Relaxed point defects in Ir2As3Sb3 (R-3)

Each is one defect in a periodic cell, named by the atoms that it adds and removes. Nearby atoms may have rearranged, and its site needn't be the most stable one. Unless it was free, the lattice is the bulk crystal's, which may come from another functional.

One interstitial As atom (As25Ir16Sb24, charge +1), relaxed in r2SCAN+rVV10:
65
Lattice="0 7.2649 10.2716 6.2916 -3.6325 10.2716 6.2916 3.6325 -10.2716" pbc="T T T"
Ir 6.346 3.568 -6.536
Sb 8.505 3.393 -5.115
Sb 5.45 5.567 -5.144
As 3.266 2.923 -3.572
As 7.306 6.609 -3.566
As 9.44 4.255 -1.61
As 4.201 5.932 -1.645
Ir 3.24 1.759 -1.403
Ir 9.513 1.786 -1.397
Ir 6.327 7.192 -1.377
Sb 7.283 1.614 -0.046
Sb 4.192 3.781 -0.049
Sb 7.614 5.352 -0.013
Sb 2.914 0.594 0.862
Sb 10.566 2.181 0.942
Sb 5.443 7.85 0.973
Ir 6.359 3.561 1.475
As 2.209 4.877 1.567
As 4.963 1.684 2.428
As 10.516 0.061 2.484
As 1.201 1.74 2.475
As 7.326 8.91 2.52
As 8.643 3.377 2.618
As 5.368 5.59 2.575
As 3.148 7.913 3.505
Ir 3.195 5.45 3.74
Ir 6.376 0.109 3.792
Ir 9.555 5.376 3.753
As 8.637 1.29 4.097
Sb 3.248 2.86 4.095
Sb 7.29 6.635 4.092
Sb 6.389 3.026 4.32
Sb 0.972 5.248 5.067
Sb 5.088 9.066 5.147
Sb 9.47 4.319 6.13
Sb 4.181 5.891 6.119
Sb 5.406 0.51 6.21
Ir 9.494 1.735 6.42
Ir 3.155 1.778 6.488
Ir 6.387 7.226 6.467
As 8.508 8.497 6.698
As 7.322 1.672 7.627
As 4.194 3.706 7.633
As 7.545 5.386 7.631
As 5.403 -1.784 7.739
As 11.481 5.416 7.709
As 2.236 7.088 7.697
As 5.404 7.833 8.659
Ir 6.351 3.596 8.859
Sb 7.285 -0.607 9.205
Sb 2.252 4.889 9.219
Sb 9.557 6.479 9.211
Sb 5.087 1.817 10.272
Sb 8.517 3.393 10.277
Sb 5.459 5.576 10.305
Ir 6.393 -0.009 11.576
Ir 3.208 5.361 11.611
Ir 9.472 5.428 11.598
As 3.269 2.9 11.861
As 7.339 6.661 11.858
As 5.415 0.558 13.773
As 4.225 5.995 13.793
Sb 4.209 3.8 15.327
Sb 7.627 5.425 15.353
Ir 6.37 3.603 16.748

One interstitial As atom (As25Ir16Sb24, charge -3), loosely relaxed in r2SCAN+rVV10:
65
Lattice="0 7.2649 10.2716 6.2916 -3.6325 10.2716 6.2916 3.6325 -10.2716" pbc="T T T"
Ir 6.291 3.622 -6.498
Sb 5.042 1.872 -5.03
Sb 8.44 3.424 -5.047
Sb 5.392 5.573 -5.04
As 4.125 5.986 -1.586
Ir 3.157 1.771 -1.375
Ir 9.464 1.828 -1.383
Ir 6.271 7.248 -1.374
Sb 7.193 1.655 -0.109
Sb 4.14 3.806 -0.089
Sb 7.55 5.368 -0.096
Sb 3.083 0.708 0.995
Sb 10.407 2.285 0.997
Sb 5.39 7.847 1.003
Ir 6.298 3.608 1.351
As 7.287 -0.554 1.574
As 2.181 4.859 1.581
As 9.406 6.558 1.59
As 10.44 0.124 2.543
As 1.204 1.772 2.547
As 7.233 8.957 2.543
As 5.082 1.828 2.569
As 8.443 3.459 2.58
As 5.359 5.542 2.581
As 4.099 -1.241 3.546
As 11.592 4.147 3.546
As 3.211 7.935 3.537
Ir 6.251 0.025 3.753
Ir 3.208 5.442 3.753
Ir 9.417 5.369 3.764
Sb 8.477 1.294 4.127
Sb 3.204 2.886 4.125
Sb 7.205 6.651 4.122
Sb 9.366 4.344 6.15
Sb 4.111 5.916 6.148
Sb 5.393 0.567 6.153
Ir 3.148 1.828 6.502
Ir 9.413 1.775 6.506
Ir 6.316 7.237 6.499
As 9.405 -0.716 6.697
As 0.979 3.053 6.701
As 8.472 8.497 6.698
As 5.337 -1.734 7.704
As 7.251 1.685 7.687
As 4.145 3.746 7.685
As 7.487 5.422 7.692
As 11.396 5.44 7.707
As 2.152 7.125 7.706
As 3.163 0.675 8.685
As 5.317 7.8 8.695
Ir 6.3 3.619 8.903
Sb 7.198 -0.616 9.239
Sb 2.183 4.951 9.243
Sb 9.516 6.525 9.244
Sb 8.403 3.429 10.425
Sb 5.098 1.921 10.463
Sb 5.43 5.48 10.49
Ir 6.33 -0.048 11.634
Ir 3.091 5.415 11.64
Ir 9.458 5.484 11.625
As 6.287 3.627 12.895
Sb 7.435 5.242 15.103
Sb 7.16 1.737 15.177
Sb 4.233 3.793 15.18
Ir 6.29 3.599 16.767

One interstitial As atom (As25Ir16Sb24, charge +2, atomic moments summing to 0.6 μB), relaxed in r2SCAN+rVV10:
65
Lattice="0 7.2649 10.2716 6.2916 -3.6325 10.2716 6.2916 3.6325 -10.2716" pbc="T T T"
Ir 6.341 3.58 -6.542
Sb 8.509 3.391 -5.109
Sb 5.449 5.578 -5.137
As 3.263 2.921 -3.569
As 9.446 4.264 -1.612
As 4.194 5.936 -1.649
Ir 3.236 1.756 -1.398
Ir 9.511 1.795 -1.39
Ir 6.325 7.191 -1.379
Sb 4.191 3.788 -0.053
Sb 7.276 1.61 -0.05
Sb 7.613 5.353 -0.018
Sb 2.934 0.598 0.862
Sb 10.55 2.194 0.941
Sb 5.446 7.847 0.974
Ir 6.361 3.558 1.472
As 2.207 4.881 1.567
As 4.972 1.669 2.41
As 10.523 0.058 2.484
As 1.198 1.738 2.477
As 7.323 8.913 2.521
As 8.653 3.391 2.603
As 5.369 5.59 2.573
As 3.153 7.907 3.509
Ir 3.201 5.441 3.743
Ir 6.382 0.104 3.789
Ir 9.551 5.381 3.752
As 8.661 1.249 4.094
Sb 3.213 2.856 4.088
Sb 7.289 6.639 4.095
Sb 6.399 2.984 4.271
Sb 0.97 5.254 5.07
Sb 5.09 9.067 5.153
Sb 9.472 4.324 6.134
Sb 4.176 5.896 6.126
Sb 5.409 0.502 6.212
Ir 9.485 1.735 6.414
Ir 3.165 1.786 6.48
Ir 6.387 7.224 6.469
As 1.018 2.982 6.706
As 8.507 8.496 6.703
As 7.319 1.68 7.628
As 4.2 3.709 7.637
As 7.547 5.389 7.639
As 5.399 -1.783 7.744
As 11.479 5.418 7.717
As 2.234 7.089 7.699
As 5.401 7.832 8.656
Ir 6.354 3.599 8.867
Sb 7.284 -0.602 9.2
Sb 2.251 4.886 9.214
Sb 9.553 6.483 9.215
Sb 5.091 1.819 10.277
Sb 8.521 3.401 10.283
Sb 5.457 5.577 10.305
Ir 6.389 -0.03 11.581
Ir 3.201 5.371 11.605
Ir 9.482 5.438 11.612
As 3.264 2.908 11.861
As 7.338 6.656 11.856
As 5.414 0.567 13.775
As 4.225 5.99 13.792
Sb 4.207 3.802 15.332
Sb 7.627 5.414 15.355
Ir 6.365 3.603 16.757

One interstitial As atom (As25Ir16Sb24, charge -2, atomic moments summing to 0.6 μB), loosely relaxed in r2SCAN+rVV10:
65
Lattice="0 7.2649 10.2716 6.2916 -3.6325 10.2716 6.2916 3.6325 -10.2716" pbc="T T T"
Ir 6.294 3.622 -6.51
Sb 5.04 1.866 -5.052
Sb 8.444 3.411 -5.059
Sb 5.381 5.573 -5.064
As 7.268 6.635 -3.547
As 5.323 0.584 -1.604
As 9.444 4.306 -1.588
As 4.118 5.982 -1.59
Ir 3.164 1.778 -1.37
Ir 9.459 1.832 -1.376
Ir 6.267 7.235 -1.373
Sb 7.2 1.66 -0.087
Sb 4.14 3.817 -0.079
Sb 7.553 5.369 -0.076
Sb 3.08 0.713 0.999
Sb 10.408 2.294 1.004
Sb 5.385 7.841 1.002
Ir 6.294 3.607 1.368
As 9.43 6.563 1.592
As 10.44 0.12 2.532
As 1.198 1.779 2.541
As 7.245 8.955 2.532
As 5.091 1.814 2.575
As 8.445 3.464 2.591
As 5.344 5.545 2.591
As 3.189 7.931 3.53
As 11.609 4.184 3.551
Ir 6.252 -0.01 3.748
Ir 3.183 5.447 3.767
Ir 9.428 5.377 3.769
Sb 8.472 1.284 4.117
Sb 3.208 2.88 4.116
Sb 7.21 6.657 4.117
Sb 5.391 0.557 6.147
Sb 9.373 4.342 6.15
Sb 4.112 5.925 6.151
Ir 3.145 1.822 6.492
Ir 9.415 1.774 6.495
Ir 6.319 7.244 6.493
As 9.421 -0.712 6.698
As 8.472 8.501 6.702
As 5.339 -1.733 7.717
As 7.248 1.686 7.676
As 4.137 3.744 7.667
As 7.491 5.424 7.675
As 11.391 5.435 7.727
As 2.16 7.126 7.728
Ir 6.291 3.63 8.881
Sb 7.202 -0.608 9.243
Sb 2.176 4.94 9.239
Sb 9.508 6.528 9.243
Sb 5.391 5.578 10.345
Sb 5.084 1.917 10.42
Sb 8.397 3.438 10.4
Ir 6.329 -0.024 11.638
Ir 3.111 5.412 11.624
Ir 9.452 5.48 11.618
As 7.272 6.676 11.836
As 8.455 1.255 11.858
As 6.291 3.653 12.895
As 4.117 5.984 13.808
Sb 4.227 3.785 15.225
Sb 7.463 5.248 15.164
Sb 7.197 1.641 15.326
Ir 6.298 3.588 16.794

Ir in place of one Sb atom (As24Ir17Sb23, charge -2), relaxed in r2SCAN+rVV10:
64
Lattice="0 7.2649 10.2716 6.2916 -3.6325 10.2716 6.2916 3.6325 -10.2716" pbc="T T T"
Ir 6.294 3.65 -6.568
Sb 5.037 1.866 -5.135
Sb 8.458 3.419 -5.129
Sb 5.376 5.587 -5.117
As 8.457 1.271 -3.57
As 7.266 6.642 -3.564
As 3.205 2.935 -3.53
As 9.41 4.244 -1.613
As 4.152 5.964 -1.597
As 5.419 0.626 -1.548
Ir 3.207 1.779 -1.352
Ir 9.459 1.786 -1.425
Ir 6.281 7.234 -1.372
Sb 7.576 5.384 -0.053
Sb 4.167 3.81 -0.031
Sb 7.422 1.647 0.118
Sb 3.123 0.718 1.018
Sb 5.383 7.853 1
Ir 10.237 2.381 1.087
Ir 6.339 3.634 1.393
As 10.401 0.332 2.321
As 1.189 1.799 2.497
As 8.577 3.445 2.546
As 7.257 8.968 2.509
As 5.141 1.827 2.61
As 5.345 5.561 2.586
As 11.594 4.168 3.521
Ir 6.276 -0.033 3.781
Ir 9.467 5.414 3.774
Ir 3.179 5.473 3.765
Sb 8.496 1.307 4.091
Sb 3.214 2.891 4.105
Sb 7.22 6.673 4.101
Sb 9.374 4.335 6.136
Sb 5.391 0.556 6.164
Sb 4.124 5.938 6.155
Ir 3.132 1.81 6.479
Ir 9.441 1.764 6.495
Ir 6.325 7.269 6.481
As 5.356 -1.742 7.744
As 7.266 1.66 7.683
As 4.147 3.726 7.661
As 7.486 5.42 7.667
As 11.406 5.428 7.711
As 2.189 7.129 7.739
Ir 6.299 3.596 8.888
Sb 2.201 4.935 9.24
Sb 9.51 6.515 9.226
Sb 7.208 -0.643 9.28
Sb 5.019 1.79 10.326
Sb 8.471 3.408 10.317
Sb 5.397 5.596 10.295
Ir 3.146 5.408 11.625
Ir 9.428 5.467 11.597
Ir 6.317 0.007 11.66
As 8.448 1.248 11.864
As 3.193 2.94 11.87
As 7.262 6.605 11.872
As 9.423 4.318 13.778
As 4.154 5.969 13.801
Sb 7.211 1.62 15.339
Sb 4.139 3.812 15.35
Sb 7.578 5.387 15.366
Ir 6.316 3.603 16.774

Ir in place of one Sb atom (As24Ir17Sb23, charge -4, atomic moments summing to 1.5 μB), loosely relaxed in r2SCAN+rVV10:
64
Lattice="0 7.2649 10.2716 6.2916 -3.6325 10.2716 6.2916 3.6325 -10.2716" pbc="T T T"
Ir 6.307 3.631 -6.538
Sb 5.035 1.866 -5.126
Sb 8.477 3.423 -5.132
Sb 5.367 5.575 -5.113
As 7.265 6.632 -3.565
As 3.197 2.933 -3.526
As 9.419 4.25 -1.615
As 4.151 5.962 -1.594
As 5.446 0.651 -1.53
Ir 9.462 1.809 -1.496
Ir 3.198 1.768 -1.357
Ir 6.284 7.232 -1.37
Sb 4.159 3.807 -0.041
Sb 7.576 5.374 -0.046
Sb 7.522 1.692 0.17
Sb 3.117 0.71 1.017
Sb 5.388 7.861 1.001
Ir 10.195 2.388 1.076
Ir 6.309 3.645 1.404
As 10.438 0.344 2.327
As 1.173 1.791 2.493
As 8.552 3.455 2.549
As 7.257 8.959 2.52
As 5.138 1.825 2.605
As 5.328 5.566 2.585
As 11.568 4.138 3.485
Ir 6.279 -0.03 3.78
Ir 9.456 5.414 3.784
Ir 3.168 5.478 3.764
Sb 8.505 1.301 4.09
Sb 3.214 2.893 4.1
Sb 7.212 6.662 4.103
Sb 9.363 4.331 6.139
Sb 5.395 0.56 6.159
Sb 4.119 5.933 6.155
Ir 3.138 1.818 6.478
Ir 9.43 1.761 6.505
Ir 6.317 7.261 6.477
As 8.445 8.531 6.68
As 5.357 -1.742 7.733
As 7.257 1.655 7.694
As 4.152 3.728 7.66
As 7.486 5.427 7.678
As 11.403 5.426 7.71
As 2.187 7.12 7.738
Ir 6.294 3.598 8.895
Sb 2.204 4.93 9.243
Sb 9.531 6.549 9.236
Sb 7.193 -0.672 9.296
Sb 5.012 1.762 10.322
Sb 8.474 3.425 10.312
Sb 5.402 5.606 10.301
Ir 3.141 5.397 11.628
Ir 9.435 5.469 11.602
Ir 6.355 0.022 11.651
As 8.451 1.262 11.854
As 3.197 2.926 11.873
As 7.279 6.621 11.872
As 9.428 4.325 13.78
As 4.157 5.965 13.802
Sb 7.189 1.604 15.325
Sb 4.138 3.809 15.346
Sb 7.574 5.388 15.36
Ir 6.318 3.597 16.766

Ir in place of one Sb atom (As24Ir17Sb23, charge -1, atomic moments summing to 0.7 μB), loosely relaxed in r2SCAN+rVV10:
64
Lattice="0 7.2649 10.2716 6.2916 -3.6325 10.2716 6.2916 3.6325 -10.2716" pbc="T T T"
Ir 6.304 3.648 -6.555
Sb 5.04 1.864 -5.133
Sb 8.464 3.414 -5.11
Sb 5.382 5.582 -5.103
As 7.267 6.643 -3.557
As 8.474 1.263 -3.544
As 3.203 2.934 -3.535
As 5.384 0.605 -1.576
As 9.417 4.27 -1.596
As 4.155 5.967 -1.599
Ir 3.195 1.773 -1.358
Ir 9.474 1.81 -1.369
Ir 6.279 7.24 -1.369
Sb 7.567 5.388 -0.051
Sb 7.316 1.636 0.037
Sb 4.152 3.807 -0.043
Sb 3.121 0.714 1.017
Sb 5.386 7.855 1.006
Ir 10.282 2.384 1.116
Ir 6.323 3.622 1.378
As 10.42 0.33 2.353
As 1.21 1.796 2.511
As 8.554 3.426 2.53
As 7.262 8.965 2.514
As 5.134 1.822 2.607
As 5.345 5.557 2.586
As 11.607 4.164 3.528
Ir 6.274 -0.033 3.779
Ir 9.475 5.399 3.761
Ir 3.174 5.473 3.761
Sb 8.49 1.303 4.101
Sb 3.222 2.894 4.11
Sb 7.225 6.668 4.101
Sb 9.377 4.335 6.137
Sb 4.132 5.935 6.144
Sb 5.389 0.564 6.158
Ir 3.134 1.816 6.484
Ir 9.437 1.767 6.498
Ir 6.333 7.27 6.484
As 5.357 -1.73 7.728
As 7.265 1.669 7.679
As 4.149 3.733 7.66
As 7.491 5.423 7.668
As 11.403 5.431 7.713
As 2.182 7.12 7.732
Ir 6.302 3.604 8.893
Sb 2.202 4.933 9.239
Sb 9.517 6.524 9.23
Sb 7.207 -0.639 9.257
Sb 5.023 1.799 10.316
Sb 8.48 3.418 10.315
Sb 5.4 5.593 10.304
Ir 6.32 -0.021 11.642
Ir 3.15 5.406 11.623
Ir 9.431 5.483 11.598
As 8.447 1.25 11.86
As 3.19 2.936 11.865
As 7.267 6.632 11.868
As 9.424 4.322 13.777
As 4.155 5.962 13.802
Sb 7.215 1.623 15.343
Sb 4.137 3.805 15.352
Sb 7.578 5.386 15.363
Ir 6.313 3.601 16.772

Ir in place of one Sb atom (As24Ir17Sb23, charge -3, atomic moments summing to 0.8 μB), loosely relaxed in r2SCAN+rVV10:
64
Lattice="0 7.2649 10.2716 6.2916 -3.6325 10.2716 6.2916 3.6325 -10.2716" pbc="T T T"
Ir 6.316 3.622 -6.538
Sb 5.035 1.862 -5.129
Sb 8.479 3.42 -5.122
Sb 5.379 5.565 -5.112
As 8.455 1.265 -3.578
As 7.265 6.638 -3.563
As 3.203 2.934 -3.53
As 9.41 4.256 -1.611
As 4.149 5.963 -1.603
As 5.426 0.633 -1.538
Ir 9.441 1.813 -1.452
Ir 3.194 1.772 -1.356
Ir 6.279 7.238 -1.373
Sb 7.567 5.383 -0.05
Sb 4.153 3.809 -0.042
Sb 7.455 1.672 0.143
Sb 3.125 0.712 1.019
Sb 5.389 7.859 1.002
Ir 10.216 2.418 1.094
Ir 6.31 3.646 1.396
As 10.461 0.335 2.308
As 1.184 1.785 2.507
As 8.546 3.462 2.521
As 7.263 8.955 2.517
As 5.136 1.828 2.608
As 5.33 5.566 2.588
As 11.579 4.141 3.508
Ir 6.285 -0.026 3.78
Ir 9.465 5.41 3.77
Ir 3.167 5.475 3.766
Sb 8.519 1.31 4.065
Sb 3.214 2.892 4.105
Sb 7.216 6.662 4.105
Sb 9.368 4.332 6.133
Sb 5.396 0.563 6.162
Sb 4.12 5.935 6.156
Ir 3.136 1.816 6.481
Ir 9.438 1.762 6.491
Ir 6.322 7.263 6.482
As 5.342 -1.738 7.737
As 7.268 1.658 7.69
As 4.148 3.729 7.665
As 7.487 5.421 7.674
As 11.396 5.432 7.71
As 2.184 7.124 7.735
Ir 6.298 3.592 8.891
Sb 2.202 4.935 9.243
Sb 9.514 6.539 9.237
Sb 7.198 -0.653 9.283
Sb 5.017 1.764 10.326
Sb 8.475 3.419 10.314
Sb 5.405 5.595 10.301
Ir 3.149 5.401 11.627
Ir 9.437 5.467 11.604
Ir 6.336 0 11.661
As 8.448 1.254 11.858
As 3.196 2.93 11.865
As 7.279 6.616 11.872
As 9.429 4.322 13.783
As 4.166 5.965 13.802
Sb 7.197 1.612 15.333
Sb 4.132 3.807 15.348
Sb 7.578 5.391 15.363
Ir 6.311 3.603 16.769

Ir in place of one Sb atom (As24Ir17Sb23, charge -5, atomic moments summing to 0.8 μB), loosely relaxed in r2SCAN+rVV10:
64
Lattice="0 7.2649 10.2716 6.2916 -3.6325 10.2716 6.2916 3.6325 -10.2716" pbc="T T T"
Ir 6.322 3.62 -6.531
Sb 5.035 1.87 -5.129
Sb 8.481 3.42 -5.129
Sb 5.369 5.56 -5.115
As 7.263 6.625 -3.568
As 3.199 2.932 -3.526
As 9.417 4.252 -1.621
As 4.147 5.96 -1.596
As 5.444 0.647 -1.525
Ir 9.46 1.814 -1.504
Ir 3.195 1.769 -1.361
Ir 6.283 7.231 -1.374
Sb 4.156 3.807 -0.043
Sb 7.579 5.376 -0.044
Sb 7.539 1.703 0.178
Sb 3.126 0.701 1.016
Sb 5.389 7.871 0.997
Ir 10.172 2.454 1.077
Ir 6.307 3.652 1.404
As 10.451 0.382 2.302
As 1.185 1.787 2.5
As 7.259 8.952 2.519
As 5.141 1.833 2.607
As 8.539 3.471 2.551
As 5.325 5.57 2.585
As 11.558 4.121 3.477
Ir 6.284 -0.026 3.783
Ir 9.456 5.414 3.788
Ir 3.161 5.476 3.76
Sb 8.511 1.307 4.083
Sb 3.234 2.899 4.103
Sb 7.207 6.657 4.107
Sb 9.354 4.327 6.141
Sb 5.396 0.563 6.16
Sb 4.114 5.925 6.154
Ir 3.132 1.814 6.469
Ir 9.43 1.758 6.501
Ir 6.312 7.258 6.478
As 8.444 8.527 6.68
As 5.36 -1.747 7.738
As 7.259 1.65 7.702
As 4.151 3.722 7.654
As 7.476 5.423 7.68
As 11.398 5.424 7.707
As 2.181 7.12 7.744
Ir 6.285 3.589 8.892
Sb 2.202 4.931 9.246
Sb 9.531 6.551 9.239
Sb 7.19 -0.684 9.305
Sb 4.987 1.714 10.328
Sb 8.47 3.434 10.309
Sb 5.406 5.596 10.306
Ir 3.142 5.388 11.633
Ir 9.432 5.474 11.605
Ir 6.379 0.025 11.66
As 8.455 1.271 11.851
As 3.203 2.922 11.875
As 7.284 6.631 11.871
As 9.434 4.327 13.782
As 4.161 5.965 13.804
Sb 7.186 1.598 15.322
Sb 4.138 3.808 15.346
Sb 7.576 5.388 15.357
Ir 6.317 3.593 16.763

Ir in place of one Sb atom (As24Ir17Sb23, charge +1, atomic moments summing to 0.7 μB), relaxed in r2SCAN+rVV10:
64
Lattice="0 7.2649 10.2716 6.2916 -3.6325 10.2716 6.2916 3.6325 -10.2716" pbc="T T T"
Ir 6.29 3.663 -6.542
Sb 5.026 1.871 -5.126
Sb 8.441 3.428 -5.081
Sb 5.372 5.604 -5.089
As 8.466 1.276 -3.501
As 3.184 2.945 -3.535
As 7.253 6.664 -3.548
As 5.345 0.599 -1.579
As 9.406 4.313 -1.578
As 4.135 5.986 -1.583
Ir 3.176 1.784 -1.354
Ir 6.263 7.252 -1.359
Ir 9.494 1.844 -1.299
Sb 7.24 1.632 0.008
Sb 4.118 3.822 -0.035
Sb 7.549 5.41 -0.034
Sb 3.102 0.726 1.024
Sb 5.374 7.869 1.018
Ir 10.285 2.385 1.13
Ir 6.297 3.628 1.375
As 10.43 0.325 2.387
As 1.215 1.812 2.533
As 8.527 3.439 2.537
As 7.249 8.969 2.531
As 5.107 1.825 2.602
As 5.327 5.573 2.588
As 11.601 4.184 3.547
Ir 6.257 -0.02 3.784
Ir 9.464 5.409 3.769
Ir 3.154 5.481 3.765
Sb 8.479 1.315 4.113
Sb 3.213 2.906 4.118
Sb 7.209 6.684 4.108
Sb 4.123 5.948 6.146
Sb 5.373 0.587 6.163
Sb 9.367 4.354 6.154
Ir 3.119 1.834 6.496
Ir 9.42 1.782 6.511
Ir 6.326 7.288 6.499
As 5.352 -1.702 7.717
As 7.25 1.687 7.688
As 4.137 3.755 7.665
As 7.489 5.448 7.691
As 11.388 5.443 7.719
As 2.165 7.124 7.734
Ir 6.29 3.629 8.901
Sb 7.194 -0.617 9.237
Sb 2.188 4.943 9.245
Sb 9.519 6.542 9.247
Sb 4.998 1.825 10.308
Sb 8.46 3.435 10.327
Sb 5.386 5.612 10.317
Ir 6.278 -0.05 11.629
Ir 3.138 5.417 11.634
Ir 9.418 5.502 11.611
As 8.41 1.252 11.872
As 3.166 2.946 11.871
As 7.256 6.66 11.875
As 9.411 4.332 13.791
As 4.13 5.982 13.822
Sb 7.204 1.639 15.355
Sb 4.118 3.824 15.372
Sb 7.567 5.402 15.37
Ir 6.298 3.614 16.778

Ir in place of one As atom (As23Ir17Sb24, charge +2), relaxed in r2SCAN+rVV10:
64
Lattice="0 7.2649 10.2716 6.2916 -3.6325 10.2716 6.2916 3.6325 -10.2716" pbc="T T T"
Ir 6.294 3.65 -6.568
Sb 4.992 1.85 -5.132
Sb 8.45 3.441 -5.099
Sb 5.36 5.636 -5.128
As 7.26 6.666 -3.557
As 8.447 1.285 -3.539
As 5.337 0.589 -1.593
As 9.408 4.297 -1.599
As 4.143 5.991 -1.592
Ir 3.181 1.786 -1.371
Ir 9.453 1.827 -1.353
Ir 6.267 7.25 -1.377
Sb 4.121 3.833 -0.053
Sb 7.208 1.666 -0.05
Sb 7.571 5.408 -0.039
Sb 3.109 0.735 1.018
Sb 5.399 7.85 1.02
Sb 10.412 2.21 1.093
Ir 6.291 3.638 1.371
As 7.257 -0.553 1.589
As 1.232 1.811 2.549
As 7.27 8.939 2.516
Ir 10.309 0.16 2.636
As 5.106 1.833 2.597
As 8.456 3.516 2.587
As 5.328 5.571 2.589
Ir 6.25 -0.01 3.78
Ir 9.455 5.437 3.775
Ir 3.155 5.472 3.763
Sb 8.468 1.346 4.092
Sb 3.224 2.906 4.123
Sb 7.206 6.682 4.104
Sb 9.372 4.363 6.147
Sb 4.126 5.934 6.146
Sb 5.37 0.578 6.169
Ir 3.121 1.834 6.494
Ir 9.423 1.795 6.497
Ir 6.331 7.281 6.489
As 9.449 -0.672 6.723
As 5.333 -1.704 7.742
As 7.251 1.684 7.681
As 4.138 3.751 7.662
As 7.488 5.442 7.679
As 11.391 5.449 7.709
As 2.179 7.129 7.716
Ir 6.287 3.628 8.882
Sb 7.207 -0.599 9.247
Sb 2.193 4.95 9.233
Sb 9.509 6.522 9.238
Sb 5.027 1.838 10.297
Sb 8.453 3.437 10.305
Sb 5.392 5.614 10.301
Ir 6.321 -0.003 11.641
Ir 3.15 5.42 11.626
Ir 9.42 5.487 11.633
As 8.432 1.279 11.865
As 3.189 2.951 11.861
As 5.329 0.604 13.816
As 9.384 4.293 13.825
As 4.134 5.994 13.809
Sb 7.205 1.647 15.363
Sb 4.123 3.841 15.368
Sb 7.541 5.419 15.371
Ir 6.299 3.63 16.79

Ir in place of one As atom (As23Ir17Sb24, charge -2, atomic moments summing to 1.5 μB), loosely relaxed in r2SCAN+rVV10:
64
Lattice="0 7.2649 10.2716 6.2916 -3.6325 10.2716 6.2916 3.6325 -10.2716" pbc="T T T"
Ir 6.289 3.615 -6.523
Sb 5.022 1.841 -5.11
Sb 8.457 3.428 -5.095
Sb 5.374 5.588 -5.084
As 8.443 1.269 -3.544
As 3.18 2.948 -3.543
As 7.254 6.65 -3.546
As 5.327 0.609 -1.606
As 9.401 4.31 -1.606
Ir 3.173 1.786 -1.372
Ir 9.44 1.838 -1.366
Ir 6.34 7.299 -1.35
Sb 4.161 3.985 -0.194
Sb 7.191 1.668 -0.051
Sb 7.55 5.413 -0.045
Sb 3.099 0.749 1.005
Sb 10.404 2.306 1.009
Sb 5.324 7.791 0.982
Ir 6.294 3.631 1.382
As 10.425 0.127 2.517
As 1.192 1.794 2.532
As 7.242 8.941 2.511
As 5.09 1.835 2.578
As 8.459 3.504 2.593
As 5.325 5.547 2.597
Ir 6.248 -0.015 3.764
Ir 9.469 5.413 3.789
Ir 3.154 5.471 3.772
Sb 8.461 1.311 4.078
Sb 3.201 2.901 4.106
Sb 7.212 6.657 4.106
Sb 4.11 5.933 6.146
Sb 5.392 0.588 6.167
Sb 9.398 4.32 6.2
Ir 9.374 1.749 6.438
Ir 3.125 1.835 6.484
Ir 6.321 7.262 6.485
As 5.337 -1.713 7.745
As 7.286 1.694 7.716
As 4.139 3.755 7.652
As 7.482 5.427 7.672
As 11.403 5.44 7.75
As 2.177 7.139 7.721
Ir 10.291 2.527 8.755
Ir 6.27 3.64 8.896
Sb 2.215 4.974 9.248
Sb 7.225 -0.609 9.26
Sb 9.495 6.526 9.254
Sb 5.03 1.858 10.318
Sb 8.452 3.421 10.308
Sb 5.372 5.621 10.302
Ir 6.315 -0.002 11.629
Ir 3.145 5.43 11.638
Ir 9.405 5.479 11.633
As 8.451 1.271 11.846
As 3.186 2.951 11.88
As 7.247 6.675 11.853
As 5.327 0.577 13.823
As 9.385 4.304 13.794
As 4.13 5.979 13.819
Sb 7.205 1.642 15.372
Sb 4.124 3.814 15.373
Sb 7.55 5.408 15.368
Ir 6.297 3.625 16.78

Ir in place of one As atom (As23Ir17Sb24, charge -4, atomic moments summing to 1.5 μB), loosely relaxed in r2SCAN+rVV10:
64
Lattice="0 7.2649 10.2716 6.2916 -3.6325 10.2716 6.2916 3.6325 -10.2716" pbc="T T T"
Ir 6.46 3.634 -6.443
Sb 5.015 1.925 -5.17
Sb 8.527 3.412 -5.047
As 7.218 6.639 -3.596
As 8.463 1.257 -3.529
As 3.192 2.974 -3.546
As 5.343 0.627 -1.607
As 9.401 4.295 -1.584
As 4.137 5.975 -1.609
Ir 3.164 1.802 -1.372
Ir 9.453 1.833 -1.352
Ir 6.26 7.257 -1.381
Sb 4.127 3.828 -0.052
Sb 7.544 5.415 -0.051
Sb 7.221 1.681 -0.042
Sb 3.094 0.727 1.008
Sb 5.364 7.914 0.999
Sb 10.431 2.113 1.134
Ir 6.287 3.651 1.372
As 7.35 -0.533 1.637
As 1.207 1.792 2.537
As 7.265 9.001 2.511
As 5.113 1.837 2.611
As 8.455 3.506 2.587
As 5.329 5.599 2.582
Ir 10.331 0.164 2.741
Ir 6.244 -0.007 3.795
Ir 9.455 5.434 3.773
Ir 3.153 5.484 3.758
Sb 8.481 1.318 4.08
Sb 3.221 2.915 4.125
Sb 7.208 6.702 4.097
Sb 11.577 1.92 5.044
Sb 9.355 4.356 6.137
Sb 4.113 5.961 6.13
Sb 5.373 0.594 6.157
Ir 3.137 1.846 6.515
Ir 9.392 1.802 6.501
Ir 6.311 7.284 6.475
As 5.329 -1.709 7.748
As 7.236 1.69 7.681
As 4.121 3.78 7.657
As 7.468 5.444 7.665
As 11.381 5.455 7.717
As 2.165 7.14 7.731
Ir 6.26 3.624 8.883
Sb 2.182 4.957 9.248
Sb 7.199 -0.601 9.262
Sb 9.495 6.53 9.269
Sb 5.014 1.827 10.32
Sb 8.435 3.382 10.287
Sb 5.427 5.64 10.333
Ir 6.325 0.012 11.633
Ir 3.152 5.42 11.621
Ir 9.335 5.381 11.562
As 8.454 1.252 11.855
As 3.182 2.96 11.872
As 5.317 0.6 13.796
As 9.389 4.327 13.753
As 4.156 5.969 13.81
Sb 7.202 1.646 15.354
Sb 4.128 3.823 15.36
Sb 7.564 5.419 15.356
Ir 6.3 3.633 16.78
